Relaxed structures from a DFT study of these cases:
- SiHCl3 adsorbed on amorphous Si2N2O with 1.7 NH2, 3.4 OH and 3.4 NH per nm²
- the reaction O-H* + SiHCl3 → O-SiHCl2* + HCl on amorphous Si2N2O with 1.7 NH2, 3.4 OH and 3.4 NH per nm²
- the reaction N-H* + SiHCl3 → N-SiHCl2* + HCl on amorphous Si2N2O with 1.7 NH2, 3.4 OH and 3.4 NH per nm²

They can include metastable forms and reference structures, such as a clean host or a free molecule. Learned potentials proposed many of the starting structures, and made any amorphous part.

A slab (H24N38O18Si35), relaxed in r2SCAN+rVV10 with the first 43 atoms held:
115
Lattice="10.922 0 0 0.0679 10.7905 0 0 0 30" pbc="T T F"
H 0.708 9.594 6
H 10.115 7.177 6.79
N 0.896 10.101 6.853
H 7.609 5.787 6.981
H 4.85 7.588 7.139
H 3.106 3.447 7.18
H 0.412 4.178 7.151
H 6.426 8.573 7.281
H 3.903 5.499 7.486
H 7.761 3.693 7.649
O 9.733 1.228 7.785
H 4.053 0.94 7.923
N 7.094 8.241 7.956
Si 10.594 10.637 7.956
N 2.712 3.195 8.079
Si 4.576 6.609 8.206
Si 7.427 6.565 8.23
Si 10.137 7.73 8.165
N 9.49 9.339 8.226
N 7.232 0.273 8.261
Si 1.631 9.395 8.302
H 3.095 9.39 8.338
N 7.762 3.069 8.437
Si 1.142 3.917 8.402
H 6.286 0.528 8.525
Si 8.35 1.501 8.583
N 0.922 7.84 8.628
Si 3.59 1.934 8.909
Si 7.85 9.495 8.861
N 6.018 6.035 9.082
N 8.939 6.819 9.06
N 0.775 10.541 9.269
N 3.588 7.161 9.469
O 0.424 2.97 9.571
N 1.164 5.246 9.554
Si 1.85 6.815 9.665
O 4.874 2.335 9.835
O 2.588 1.441 10.069
Si 8.107 3.356 10.133
N 8.503 1.684 10.305
N 9.365 4.446 10.44
Si 9.002 6.091 10.548
Si 0.161 4.258 10.594
Si 1.457 0.44 10.61
N 7.652 9.656 10.608
Si 6.164 5.467 10.73
N 6.687 3.829 10.953
Si 3.833 7.173 11.187
Si 7.766 0.535 11.252
Si 5.569 2.566 11.287
O 10.336 6.607 11.292
N 2.102 7.254 11.348
O 2.449 10.034 11.271
N 7.524 6.309 11.391
O 4.794 5.887 11.497
N 0.431 1.038 11.893
N 6.266 1.107 11.96
O 4.39 8.37 12.139
Si 1.807 8.779 12.068
N 0.136 9.107 12.077
O 4.597 3.359 12.296
N 0.415 4.018 12.325
Si 7.958 9.207 12.314
N 8.795 10.725 12.532
Si 10.423 7.639 12.554
Si 10.461 10.61 12.683
Si 0.828 2.418 12.874
Si 8.002 6.413 13.038
N 8.824 7.915 12.973
N 2.45 2.234 13.326
Si 5.926 0.179 13.441
N 6.626 9.333 13.403
Si 3.678 3.377 13.595
Si 10.738 5.074 13.717
N 0.362 6.744 13.708
N 2.314 8.676 13.72
Si 3.991 8.976 13.655
N 4.312 10.686 13.743
N 8.98 5.158 13.766
O 3.183 4.825 14.101
O 10.91 2.137 14.275
N 6.866 6.45 14.293
O 10.701 10.46 14.316
Si 3.247 1.127 14.403
O 6.612 1.002 14.689
Si 6.448 8.095 14.696
O 6.771 3.693 14.817
Si 1.381 7.668 14.779
N 4.356 2.428 14.884
Si 7.69 5.031 14.978
N 4.778 8.215 14.952
N 0.618 4.563 15.141
Si 0.335 0.858 15.223
Si 6.002 2.356 15.369
H 4.251 7.467 15.398
N 2.024 0.64 15.5
Si 2.248 5.004 15.46
H 10.779 9.07 15.547
H 0.282 3.732 15.598
N 2.36 6.671 15.784
O 0.535 8.487 15.916
O 7.399 8.479 15.975
H 2.286 10.615 16.074
H 7.475 9.421 16.153
H 3.347 3.361 16.394
O 10.448 0.923 16.632
N 8.206 5.113 16.578
O 2.817 4.117 16.701
H 2.202 6.905 16.758
H 8.659 5.938 16.938
N 6.133 2.164 17.053
H 7.766 4.557 17.292
H 0.047 1.117 17.413
H 6.954 1.752 17.466
H 5.644 2.761 17.7

A slab (Cl2H24N38O18Si36), relaxed in r2SCAN+rVV10 with the first 43 atoms held:
118
Lattice="10.922 0 0 0.0679 10.7905 0 0 0 30" pbc="T T F"
H 0.708 9.594 6
H 10.115 7.177 6.79
N 0.896 10.101 6.853
H 7.609 5.787 6.981
H 4.85 7.588 7.139
H 3.106 3.447 7.18
H 0.412 4.178 7.151
H 6.426 8.573 7.281
H 3.903 5.499 7.486
H 7.761 3.693 7.649
O 9.733 1.228 7.785
H 4.053 0.94 7.923
N 7.094 8.241 7.956
Si 10.594 10.637 7.956
N 2.712 3.195 8.079
Si 4.576 6.609 8.206
Si 7.427 6.565 8.23
Si 10.137 7.73 8.165
N 9.49 9.339 8.226
N 7.232 0.273 8.261
Si 1.631 9.395 8.302
H 3.095 9.39 8.338
N 7.762 3.069 8.437
Si 1.142 3.917 8.402
H 6.286 0.528 8.525
Si 8.35 1.501 8.583
N 0.922 7.84 8.628
Si 3.59 1.934 8.909
Si 7.85 9.495 8.861
N 6.018 6.035 9.082
N 8.939 6.819 9.06
N 0.775 10.541 9.269
N 3.588 7.161 9.469
O 0.424 2.97 9.571
N 1.164 5.246 9.554
Si 1.85 6.815 9.665
O 4.874 2.335 9.835
O 2.588 1.441 10.069
Si 8.107 3.356 10.133
N 8.503 1.684 10.305
N 9.365 4.446 10.44
Si 9.002 6.091 10.548
Si 0.161 4.258 10.594
Si 1.456 0.441 10.609
N 7.651 9.661 10.614
Si 6.162 5.467 10.729
N 6.687 3.829 10.954
Si 3.832 7.175 11.189
Si 7.767 0.539 11.26
Si 5.566 2.57 11.287
O 10.334 6.61 11.292
N 2.101 7.257 11.347
O 2.447 10.035 11.272
N 7.523 6.31 11.387
O 4.796 5.892 11.496
N 0.426 1.039 11.887
N 6.27 1.117 11.981
O 4.389 8.367 12.147
Si 1.802 8.78 12.069
N 0.132 9.109 12.079
O 4.582 3.375 12.274
N 0.414 4.022 12.322
Si 7.957 9.209 12.323
N 8.795 10.729 12.542
Si 10.422 7.639 12.557
Si 10.463 10.613 12.688
Si 0.822 2.42 12.866
Si 8.004 6.412 13.029
N 8.822 7.915 12.976
N 2.445 2.235 13.312
Si 5.917 0.172 13.45
N 6.63 9.331 13.42
Si 3.668 3.385 13.578
Si 10.742 5.076 13.718
N 0.364 6.743 13.707
N 2.306 8.678 13.72
Si 3.979 8.976 13.66
N 4.304 10.684 13.738
N 8.982 5.16 13.763
O 3.18 4.829 14.096
O 10.901 2.146 14.266
N 6.85 6.445 14.271
O 10.716 10.472 14.318
Si 3.245 1.134 14.39
O 6.581 0.973 14.734
Si 6.437 8.086 14.702
N 4.377 2.428 14.84
O 6.831 3.683 14.773
Si 1.373 7.673 14.783
Si 7.682 5.064 14.972
N 4.772 8.227 14.963
N 0.62 4.565 15.147
Si 0.34 0.877 15.234
Si 6.019 2.39 15.32
H 4.24 7.492 15.426
N 2.029 0.682 15.502
Si 2.254 5.014 15.462
H 10.779 9.085 15.528
H 0.345 3.685 15.55
N 2.356 6.681 15.783
O 0.511 8.484 15.908
O 7.392 8.358 16.001
H 2.301 10.757 16.191
H 7.366 9.216 16.436
H 3.374 3.394 16.467
N 8.017 5.256 16.624
O 10.56 0.982 16.682
O 2.827 4.154 16.713
H 9.621 0.796 16.777
H 2.206 6.911 16.76
H 8.236 6.203 16.909
N 6.229 2.343 17.028
H 8.642 4.605 17.078
H 5.208 10.789 17.323
H 6.448 3.227 17.474
Si 6.033 0.967 17.982
Cl 7.89 10.742 18.267
Cl 5.345 1.449 19.833

A slab (Cl3H25N38O18Si36), relaxed in r2SCAN+rVV10 with the first 43 atoms held:
120
Lattice="10.922 0 0 0.0679 10.7905 0 0 0 30" pbc="T T F"
H 0.708 9.594 6
H 10.115 7.177 6.79
N 0.896 10.101 6.853
H 7.609 5.787 6.981
H 4.85 7.588 7.139
H 3.106 3.447 7.18
H 0.412 4.178 7.151
H 6.426 8.573 7.281
H 3.903 5.499 7.486
H 7.761 3.693 7.649
O 9.733 1.228 7.785
H 4.053 0.94 7.923
N 7.094 8.241 7.956
Si 10.594 10.637 7.956
N 2.712 3.195 8.079
Si 4.576 6.609 8.206
Si 7.427 6.565 8.23
Si 10.137 7.73 8.165
N 9.49 9.339 8.226
N 7.232 0.273 8.261
Si 1.631 9.395 8.302
H 3.095 9.39 8.338
N 7.762 3.069 8.437
Si 1.142 3.917 8.402
H 6.286 0.528 8.525
Si 8.35 1.501 8.583
N 0.922 7.84 8.628
Si 3.59 1.934 8.909
Si 7.85 9.495 8.861
N 6.018 6.035 9.082
N 8.939 6.819 9.06
N 0.775 10.541 9.269
N 3.588 7.161 9.469
O 0.424 2.97 9.571
N 1.164 5.246 9.554
Si 1.85 6.815 9.665
O 4.874 2.335 9.835
O 2.588 1.441 10.069
Si 8.107 3.356 10.133
N 8.503 1.684 10.305
N 9.365 4.446 10.44
Si 9.002 6.091 10.548
Si 0.161 4.258 10.594
Si 1.452 0.444 10.61
N 7.659 9.659 10.62
Si 6.156 5.465 10.726
N 6.686 3.829 10.957
Si 3.829 7.183 11.186
Si 7.767 0.54 11.264
Si 5.564 2.562 11.297
O 10.326 6.614 11.301
N 2.095 7.261 11.344
O 2.44 10.036 11.269
N 7.523 6.316 11.372
O 4.794 5.898 11.498
N 0.425 1.041 11.889
N 6.268 1.106 11.984
O 4.381 8.393 12.119
Si 1.794 8.786 12.068
N 0.123 9.119 12.096
O 4.604 3.368 12.311
N 0.429 4.021 12.32
Si 7.955 9.219 12.339
Si 10.424 7.646 12.563
N 8.791 10.735 12.553
Si 10.461 10.627 12.715
Si 0.841 2.413 12.867
Si 8.007 6.436 12.997
N 8.824 7.922 12.993
N 2.462 2.223 13.314
N 6.632 9.311 13.444
Si 5.924 0.163 13.474
Si 3.675 3.373 13.61
Si 3.968 8.976 13.644
Si 10.771 5.072 13.702
N 8.994 5.165 13.744
N 0.366 6.739 13.703
N 2.294 8.684 13.714
N 4.31 10.678 13.751
O 3.166 4.816 14.119
N 6.813 6.383 14.2
O 10.913 2.165 14.257
O 10.71 10.506 14.345
Si 3.244 1.118 14.414
O 6.591 0.983 14.733
O 6.812 3.62 14.666
Si 6.395 8.031 14.699
Si 7.631 4.984 14.787
Si 1.363 7.686 14.785
N 4.359 2.423 14.899
N 4.734 8.143 14.892
N 0.591 4.574 15.168
Si 0.325 0.916 15.274
Si 6.003 2.36 15.369
H 4.172 7.47 15.406
N 2.021 0.684 15.505
H 0.367 3.645 15.493
Si 2.236 5.022 15.482
H 10.777 9.124 15.507
N 2.329 6.688 15.795
O 0.472 8.484 15.887
O 7.266 8.185 16.04
H 8.547 10.128 16.154
H 2.236 0.065 16.279
H 3.277 3.353 16.46
N 8.047 5.108 16.574
O 10.609 1.178 16.7
O 2.81 4.159 16.728
H 9.03 4.885 16.751
H 2.195 6.934 16.771
H 7.899 6.06 16.948
N 6.312 2.571 17.042
H 7.464 4.41 17.083
Si 7.716 9.408 17.132
H 9.839 0.839 17.211
H 6.973 1.911 17.466
H 5.497 2.582 17.644
Cl 5.757 9.96 17.63
Cl 8.395 0.413 18.546
Cl 8.585 8.038 18.455
